Relaxed structures from a DFT study of these cases:
- a Ge dangling bond (backed by three Ge) with added F near the interface of nitrided GeO2 on Ge(001)
- a Ge dangling bond (backed by three Ge) near the interface of nitrided GeO2 on Ge(001)

They can include metastable forms and reference structures, such as a clean host or a free molecule. Learned potentials proposed many of the starting structures, and made any amorphous part.

A periodic cell (FGe125H4N8O56, charge +1), relaxed in HSE06:
194
Lattice="11.3532 0 0 0 11.3532 0 0.4159 -0.037 28.0251" pbc="T T T"
O 5.553 0.034 0.17
O 5.678 5.395 0.171
O 0.151 6.211 0.212
Ge 4.544 10.041 0.75
Ge 1.225 0.922 0.832
Ge 6.952 6.499 0.752
Ge 10.692 10.574 0.937
Ge 4.477 4.367 0.987
Ge 1.523 7.063 1.018
Ge 9.572 3.556 1.056
Ge 7.726 1.911 1.189
Ge 5.887 8.39 1.993
Ge 0.216 2.726 2.167
Ge 8.63 5.513 2.24
Ge 0.193 8.672 2.248
Ge 2.983 11.257 2.231
Ge 8.826 0.04 2.283
Ge 5.828 2.831 2.363
Ge 2.968 5.656 2.376
Ge 7.366 9.752 3.429
Ge 10.096 7.071 3.53
Ge 4.461 7.137 3.643
Ge 4.418 1.335 3.654
Ge 10.221 1.409 3.749
Ge 1.573 4.146 3.667
Ge 7.215 4.249 3.805
Ge 1.643 9.903 3.77
Ge 5.894 11.117 4.859
Ge 0.149 5.643 5.01
Ge 8.707 8.448 5.024
Ge 2.997 2.753 5.112
Ge 8.775 2.857 5.085
Ge 5.835 5.735 5.145
Ge 3.063 8.494 5.138
Ge 0.229 11.335 5.165
Ge 7.608 0.997 6.118
Ge 10.114 4.285 6.542
Ge 4.283 4.365 6.486
Ge 1.557 7.069 6.468
Ge 7.266 7.141 6.533
Ge 4.486 9.928 6.52
Ge 10.138 9.863 6.485
Ge 1.587 1.411 6.592
F 6.213 1.922 7.021
Ge 3.038 -0.005 7.937
Ge 8.687 5.722 7.922
Ge 0.184 8.478 7.916
Ge 0.162 2.859 7.969
Ge 2.913 5.72 7.981
Ge 5.843 8.516 7.977
Ge 8.752 11.261 7.96
Ge 5.464 3.177 8.243
Ge 1.612 9.901 9.34
Ge 10.08 1.442 9.383
Ge 1.546 4.266 9.416
Ge 7.27 4.351 9.375
Ge 4.393 7.107 9.402
Ge 10.098 7.12 9.364
Ge 7.244 9.947 9.378
Ge 4.305 1.419 9.468
Ge 0.171 11.314 10.74
Ge 5.836 0.038 10.779
Ge 8.619 2.89 10.783
Ge 5.825 5.699 10.831
Ge 11.494 5.715 10.796
Ge 8.672 8.53 10.78
Ge 2.915 2.835 10.868
Ge 2.986 8.519 10.85
Ge 1.545 1.343 12.222
Ge 7.168 1.504 12.196
Ge 4.408 4.233 12.221
Ge 10.03 4.35 12.194
Ge 7.267 7.126 12.221
Ge 10.113 9.916 12.19
Ge 4.459 9.961 12.224
Ge 1.55 7.08 12.272
Ge 8.658 0.079 13.453
Ge 11.415 2.811 13.461
Ge 3.009 5.622 13.631
Ge 5.879 8.53 13.644
Ge 3.055 0.004 13.667
Ge 5.739 2.825 13.736
Ge 8.663 5.78 13.713
Ge 11.451 8.477 13.701
Ge 10.007 1.472 14.904
Ge 1.492 4.115 14.874
Ge 7.33 10.065 14.931
Ge 7.252 4.262 15.026
Ge 4.444 7.076 15.013
Ge 1.619 9.905 15.001
Ge 4.348 1.391 15.278
Ge 9.962 7.229 15.311
Ge 11.538 0.098 16.172
Ge 0.314 5.718 16.25
Ge 8.688 2.88 16.379
Ge 5.994 5.816 16.421
Ge 2.739 8.16 16.355
Ge 2.483 2.562 16.529
O 1.663 6.794 16.528
Ge 9.023 9.288 16.527
Ge 5.945 11.293 16.523
O 7.202 7.041 16.918
N 1.201 1.332 17.197
H 9.63 3.72 17.234
N 10.44 10.312 17.182
O 4.951 10.15 17.448
Ge 7.198 1.611 17.807
O 11.511 4.783 17.769
O 5.67 2.507 18.036
N 2.917 3.62 18.025
O 5.32 5.274 17.958
O 3.157 8.244 18.057
N 8.06 9.403 18.13
Ge 7.305 7.791 18.515
Ge 4.655 3.797 18.606
Ge 4.526 9.034 18.729
Ge 1.537 0.652 18.842
Ge 11.079 9.638 18.784
O 1.352 10.263 18.782
Ge 1.509 4.462 18.856
O 11.189 7.904 18.89
O 5.721 7.869 19.191
O 3.197 0.946 19.256
N 8.163 1.147 19.339
O 8.353 6.834 19.478
Ge 8.409 10.643 19.5
O 1.851 5.999 19.589
O 8.553 4.03 19.833
O 10.02 10.23 20.05
O 0.44 0.961 20.15
O 0.882 3.607 20.226
Ge 0.474 6.899 20.179
O 4.797 3.807 20.348
O 4.135 9.738 20.258
Ge 3.902 0.045 20.581
Ge 8.44 2.461 20.648
Ge 8.857 5.601 20.564
O 7.208 10.135 20.637
O 5.378 0.913 20.826
O 10.554 5.889 20.838
Ge 11.613 2.329 21.195
Ge 5.377 2.556 21.428
O 1.156 7.866 21.443
O 9.913 2.367 21.604
O 7.085 2.703 21.776
O 2.876 0.133 21.969
O 7.978 5.693 22.076
Ge 7.309 9.993 22.367
O 8.22 8.501 22.547
O 1.226 2.281 22.664
O 4.194 2.594 22.734
Ge 2.788 1.553 22.979
Ge 7.451 7.038 23.047
O 5.726 7.344 22.972
H 5.933 10.036 22.983
O 8.35 11.267 23.009
Ge 1.521 7.434 23.081
O 1.646 5.667 23.294
O 3.068 8.108 23.534
O 11.555 8.25 23.902
Ge 4.494 7.335 24.195
O 2.972 0.896 24.576
O 4.202 5.651 24.57
Ge 8.617 0.005 24.731
Ge 2.542 5.14 24.733
O 7.769 6.831 24.726
O 9.431 1.498 25.139
H 7.248 4.045 25.105
Ge 11.092 9.342 25.172
O 9.424 9.867 25.202
O 0.492 10.927 25.168
O 2.639 3.477 25.256
O 6.995 11.307 25.443
N 8.153 4.161 25.537
O 10.382 5.858 25.674
O 4.923 8.178 25.673
Ge 2.059 0.011 25.769
Ge 8.64 5.854 25.848
O 1.831 6.238 25.878
O 2.663 9.78 26.134
O 5.044 1.892 26.167
Ge 8.915 2.725 26.297
Ge 3.443 2.538 26.547
Ge 11.641 6.63 26.566
O 11.375 8.366 26.605
Ge 6.378 0.921 26.766
Ge 3.904 8.849 26.936
N 2.263 1.222 27.118
O 10.208 3.39 27.295
O 8.355 6.724 27.347
N 7.764 1.867 27.413
H 10.518 10.262 27.592
O 3.713 3.648 27.875
O 3.138 7.577 27.873

A periodic cell (FGe125H4N8O56, charge -1), relaxed in HSE06:
194
Lattice="11.3532 0 0 0 11.3532 0 0.4159 -0.037 28.0251" pbc="T T T"
O 5.53 0.025 0.149
O 5.656 5.48 0.212
O 0.136 6.221 0.221
Ge 6.949 6.562 0.807
Ge 4.529 10.047 0.787
Ge 1.193 0.942 0.864
Ge 4.475 4.407 1.009
Ge 1.505 7.085 1.037
Ge 10.658 10.594 0.967
Ge 9.555 3.564 1.063
Ge 7.705 1.927 1.202
Ge 5.893 8.457 2.08
Ge 0.168 2.731 2.219
Ge 8.631 5.53 2.245
Ge 2.96 11.273 2.243
Ge 8.799 0.069 2.32
Ge 0.173 8.691 2.268
Ge 5.814 2.857 2.379
Ge 2.948 5.676 2.393
Ge 10.07 7.099 3.55
Ge 7.323 9.871 3.553
Ge 4.378 1.362 3.658
Ge 1.536 4.174 3.677
Ge 4.442 7.158 3.663
Ge 10.155 1.431 3.816
Ge 7.222 4.275 3.813
Ge 1.623 9.92 3.789
Ge 0.124 5.663 5.029
Ge 8.692 8.483 5.047
Ge 5.869 11.288 5
Ge 2.977 2.791 5.098
Ge 5.809 5.731 5.14
Ge 8.68 2.841 5.161
Ge 3.046 8.503 5.154
Ge 0.195 11.337 5.181
Ge 7.255 1.358 6.476
Ge 4.4 4.238 6.5
Ge 10.092 4.284 6.539
Ge 1.584 7.037 6.488
Ge 7.261 7.13 6.521
Ge 4.47 9.936 6.529
Ge 10.094 9.898 6.517
Ge 1.591 1.409 6.572
Ge 5.842 2.801 7.894
Ge 2.991 5.642 7.936
Ge 8.681 5.718 7.929
Ge 0.179 8.473 7.895
Ge 3.019 11.333 7.94
Ge 8.674 11.336 7.941
Ge 0.172 2.852 7.954
Ge 5.851 8.508 7.97
Ge 4.407 1.41 9.333
F 7.292 1.435 9.35
Ge 7.239 4.29 9.286
Ge 10.125 7.095 9.348
Ge 1.613 9.868 9.329
Ge 10.112 1.416 9.367
Ge 1.582 4.25 9.382
Ge 4.401 7.078 9.372
Ge 7.278 9.911 9.369
Ge 5.867 0.028 10.728
Ge 8.598 2.854 10.715
Ge 0.201 11.3 10.72
Ge 2.998 2.798 10.759
Ge 0.166 5.681 10.775
Ge 5.852 5.659 10.76
Ge 3.005 8.494 10.828
Ge 8.694 8.49 10.757
Ge 10.03 4.311 12.142
Ge 1.611 1.334 12.162
Ge 7.178 1.485 12.189
Ge 4.438 4.203 12.167
Ge 1.566 7.057 12.238
Ge 7.283 7.081 12.182
Ge 4.489 9.947 12.181
Ge 10.119 9.906 12.161
Ge 8.665 0.061 13.444
Ge 11.456 2.797 13.403
Ge 3.034 5.588 13.583
Ge 5.889 8.495 13.601
Ge 3.079 11.327 13.632
Ge 5.758 2.811 13.716
Ge 8.697 5.756 13.675
Ge 11.465 8.462 13.663
Ge 1.52 4.091 14.842
Ge 10.047 1.455 14.862
Ge 7.343 10.021 14.91
Ge 7.277 4.252 14.996
Ge 4.466 7.038 14.979
Ge 1.635 9.885 14.97
Ge 4.364 1.373 15.243
Ge 9.986 7.208 15.276
Ge 11.556 0.075 16.147
Ge 0.341 5.699 16.213
Ge 8.725 2.872 16.339
Ge 2.757 8.13 16.312
Ge 6.018 5.792 16.402
Ge 2.505 2.541 16.503
Ge 9.041 9.257 16.505
Ge 5.968 11.285 16.485
O 1.671 6.782 16.562
O 7.223 7.015 16.926
N 1.221 1.309 17.183
H 9.65 3.712 17.213
N 10.452 10.298 17.172
O 4.98 10.215 17.506
O 11.532 4.771 17.746
Ge 7.23 1.6 17.761
N 2.936 3.602 18.011
O 5.349 5.247 17.95
O 3.186 8.248 18.015
O 5.7 2.475 18.065
N 8.082 9.384 18.12
Ge 7.314 7.782 18.508
Ge 4.674 3.773 18.589
Ge 4.538 9.037 18.713
Ge 1.544 0.635 18.825
Ge 1.528 4.453 18.829
Ge 11.088 9.623 18.768
O 1.362 10.245 18.794
O 11.189 7.887 18.893
O 5.729 7.871 19.183
O 3.191 0.944 19.281
N 8.18 1.135 19.314
O 8.342 6.844 19.517
Ge 8.424 10.631 19.477
O 1.859 5.984 19.591
O 8.547 4.031 19.834
O 10.031 10.215 20.04
O 0.439 0.952 20.13
O 0.888 3.601 20.202
Ge 0.478 6.881 20.175
O 4.795 3.784 20.338
O 4.118 9.71 20.254
Ge 3.894 0.017 20.585
Ge 8.443 2.446 20.623
Ge 8.854 5.594 20.576
O 7.226 10.128 20.625
O 5.376 0.875 20.842
O 10.555 5.876 20.842
Ge 11.618 2.324 21.167
Ge 5.377 2.529 21.411
O 1.148 7.854 21.443
O 9.918 2.365 21.581
O 7.087 2.68 21.753
O 2.878 0.105 21.984
O 7.982 5.688 22.096
Ge 7.313 9.994 22.354
O 1.229 2.272 22.639
O 8.212 8.496 22.552
O 4.194 2.575 22.721
Ge 2.786 1.539 22.974
O 5.715 7.338 22.984
H 5.934 10.035 22.962
O 8.347 11.271 22.998
Ge 7.441 7.035 23.06
Ge 1.51 7.442 23.086
O 1.637 5.673 23.289
O 3.061 8.112 23.532
O 11.552 8.286 23.895
Ge 4.482 7.346 24.212
O 2.954 0.907 24.579
O 4.182 5.662 24.584
Ge 8.6 0.032 24.724
Ge 2.522 5.147 24.739
O 7.75 6.846 24.741
O 9.394 1.54 25.112
Ge 11.086 9.366 25.179
O 9.417 9.898 25.192
O 0.488 10.949 25.189
O 2.624 3.485 25.259
H 7.158 4.087 25.268
O 6.974 -0.025 25.423
N 8.106 4.194 25.598
O 10.344 5.88 25.703
O 4.907 8.192 25.684
Ge 2.054 0.036 25.796
Ge 8.604 5.889 25.898
O 1.788 6.25 25.857
O 2.679 9.811 26.133
O 5.027 1.905 26.171
Ge 8.894 2.741 26.314
Ge 3.433 2.564 26.57
Ge 11.618 6.645 26.585
O 11.359 8.382 26.604
Ge 6.361 0.926 26.766
Ge 3.895 8.862 26.964
N 2.247 1.253 27.138
O 10.209 3.377 27.293
N 7.756 1.854 27.412
O 8.313 6.801 27.365
H 10.496 10.283 27.614
O 3.074 7.582 27.834
O 3.725 3.711 27.852

A periodic cell (FGe125H4N8O56, net moment 1 μB), relaxed in HSE06:
194
Lattice="11.3532 0 0 0 11.3532 0 0.4159 -0.037 28.0251" pbc="T T T"
O 5.556 0.037 0.15
O 5.689 5.409 0.158
O 0.167 6.207 0.204
Ge 1.238 0.938 0.826
Ge 6.963 6.507 0.756
Ge 4.551 10.048 0.754
Ge 10.703 10.592 0.932
Ge 9.586 3.564 1.048
Ge 4.491 4.383 0.984
Ge 1.532 7.072 1.02
Ge 7.739 1.92 1.186
Ge 5.898 8.398 1.996
Ge 0.231 2.741 2.164
Ge 8.64 5.519 2.239
Ge 0.192 8.682 2.236
Ge 2.99 11.27 2.229
Ge 8.835 0.045 2.277
Ge 5.834 2.835 2.352
Ge 2.978 5.664 2.378
Ge 7.378 9.761 3.432
Ge 10.105 7.08 3.528
Ge 4.471 7.148 3.647
Ge 4.43 1.341 3.654
Ge 10.231 1.417 3.744
Ge 1.584 4.157 3.674
Ge 7.219 4.253 3.802
Ge 1.647 9.909 3.763
Ge 5.901 11.119 4.857
Ge 0.153 5.649 5.009
Ge 8.714 8.452 5.02
Ge 3.005 2.759 5.106
Ge 8.781 2.86 5.082
Ge 5.84 5.738 5.146
Ge 3.063 8.5 5.137
Ge 0.234 11.34 5.163
Ge 7.615 1 6.119
Ge 10.121 4.29 6.542
Ge 4.285 4.368 6.49
Ge 1.561 7.071 6.472
Ge 7.274 7.147 6.533
Ge 4.492 9.933 6.52
Ge 10.142 9.866 6.485
Ge 1.595 1.417 6.588
F 6.229 1.932 7.031
Ge 3.034 -0.009 7.932
Ge 8.686 5.72 7.92
Ge 0.186 8.478 7.917
Ge 0.155 2.849 7.959
Ge 2.914 5.719 7.982
Ge 5.839 8.509 7.973
Ge 8.758 11.261 7.956
Ge 5.459 3.184 8.251
Ge 1.613 9.898 9.344
Ge 10.08 1.439 9.387
Ge 1.539 4.26 9.41
Ge 7.269 4.353 9.38
Ge 4.392 7.104 9.407
Ge 10.097 7.118 9.365
Ge 7.243 9.946 9.372
Ge 4.301 1.416 9.467
Ge 0.164 11.302 10.738
Ge 5.831 0.033 10.781
Ge 8.612 2.889 10.784
Ge 5.818 5.689 10.831
Ge 11.49 5.709 10.798
Ge 8.664 8.524 10.778
Ge 2.906 2.826 10.865
Ge 2.983 8.514 10.853
Ge 1.536 1.332 12.223
Ge 7.163 1.505 12.199
Ge 4.401 4.223 12.221
Ge 10.02 4.347 12.199
Ge 7.259 7.119 12.221
Ge 10.107 9.908 12.194
Ge 4.452 9.957 12.23
Ge 1.545 7.077 12.276
Ge 8.646 0.07 13.452
Ge 11.407 2.804 13.461
Ge 2.999 5.61 13.629
Ge 5.871 8.524 13.645
Ge 3.046 -0.003 13.673
Ge 5.723 2.811 13.736
Ge 8.657 5.777 13.716
Ge 11.436 8.462 13.704
Ge 9.996 1.464 14.902
Ge 1.483 4.105 14.878
Ge 7.322 10.057 14.936
Ge 7.24 4.255 15.018
Ge 4.433 7.068 15.01
Ge 1.605 9.894 15.004
Ge 4.336 1.383 15.287
Ge 9.953 7.222 15.322
Ge 11.525 0.091 16.175
Ge 0.304 5.706 16.253
Ge 8.678 2.877 16.373
Ge 5.983 5.806 16.416
Ge 2.725 8.145 16.357
Ge 2.47 2.551 16.533
Ge 9.015 9.281 16.532
Ge 5.935 11.287 16.522
O 1.657 6.775 16.555
O 7.191 7.031 16.925
N 1.184 1.324 17.208
H 9.616 3.716 17.233
N 10.426 10.314 17.197
O 4.952 10.158 17.478
Ge 7.193 1.604 17.802
O 11.501 4.775 17.78
N 2.907 3.609 18.033
O 5.312 5.264 17.958
O 5.666 2.494 18.064
O 3.151 8.24 18.059
N 8.051 9.396 18.139
Ge 7.294 7.784 18.518
Ge 4.646 3.789 18.606
Ge 4.518 9.027 18.737
Ge 1.524 0.643 18.847
Ge 11.067 9.634 18.791
O 1.341 10.254 18.804
Ge 1.503 4.456 18.86
O 11.177 7.898 18.895
O 5.713 7.862 19.203
O 3.186 0.938 19.259
N 8.159 1.141 19.34
O 8.342 6.831 19.488
Ge 8.399 10.637 19.503
O 1.847 5.993 19.596
O 8.548 4.026 19.836
O 10.008 10.22 20.061
O 0.431 0.958 20.158
O 0.879 3.607 20.238
Ge 0.47 6.895 20.179
O 4.123 9.728 20.269
O 4.787 3.808 20.35
Ge 3.892 0.037 20.582
Ge 8.433 2.454 20.646
Ge 8.853 5.596 20.567
O 7.198 10.134 20.646
O 5.367 0.906 20.832
O 10.549 5.887 20.843
Ge 11.605 2.328 21.2
Ge 5.369 2.552 21.423
O 1.151 7.867 21.44
O 9.904 2.368 21.607
O 7.077 2.698 21.772
O 2.862 0.133 21.967
O 7.979 5.687 22.082
Ge 7.317 9.991 22.373
O 8.227 8.498 22.546
O 1.217 2.278 22.671
O 4.185 2.596 22.728
Ge 2.782 1.553 22.977
Ge 7.454 7.036 23.049
O 5.731 7.348 22.967
H 5.948 10.035 23.004
O 8.364 11.265 23.002
Ge 1.525 7.439 23.077
O 1.652 5.671 23.28
O 3.076 8.112 23.519
O 11.566 8.265 23.899
Ge 4.498 7.342 24.191
O 2.985 0.893 24.567
O 4.207 5.655 24.557
Ge 8.631 0.013 24.725
Ge 2.548 5.143 24.721
O 7.768 6.832 24.729
O 9.443 1.508 25.125
H 7.242 4.053 25.135
O 2.649 3.48 25.241
Ge 11.107 9.351 25.176
O 9.437 9.875 25.195
O 0.506 10.936 25.17
O 7.006 11.317 25.43
N 8.165 4.167 25.528
O 10.389 5.872 25.665
O 4.928 8.184 25.666
Ge 2.075 0.019 25.771
Ge 8.647 5.86 25.851
O 1.832 6.246 25.855
O 5.062 1.907 26.15
O 2.68 9.786 26.122
Ge 8.927 2.73 26.292
Ge 3.462 2.551 26.539
Ge 11.651 6.634 26.565
O 11.388 8.371 26.604
Ge 6.389 0.93 26.757
Ge 3.914 8.854 26.938
N 2.286 1.236 27.109
O 10.225 3.394 27.28
O 8.367 6.733 27.346
N 7.779 1.869 27.403
H 10.529 10.287 27.583
O 3.132 7.576 27.85
O 3.733 3.675 27.852
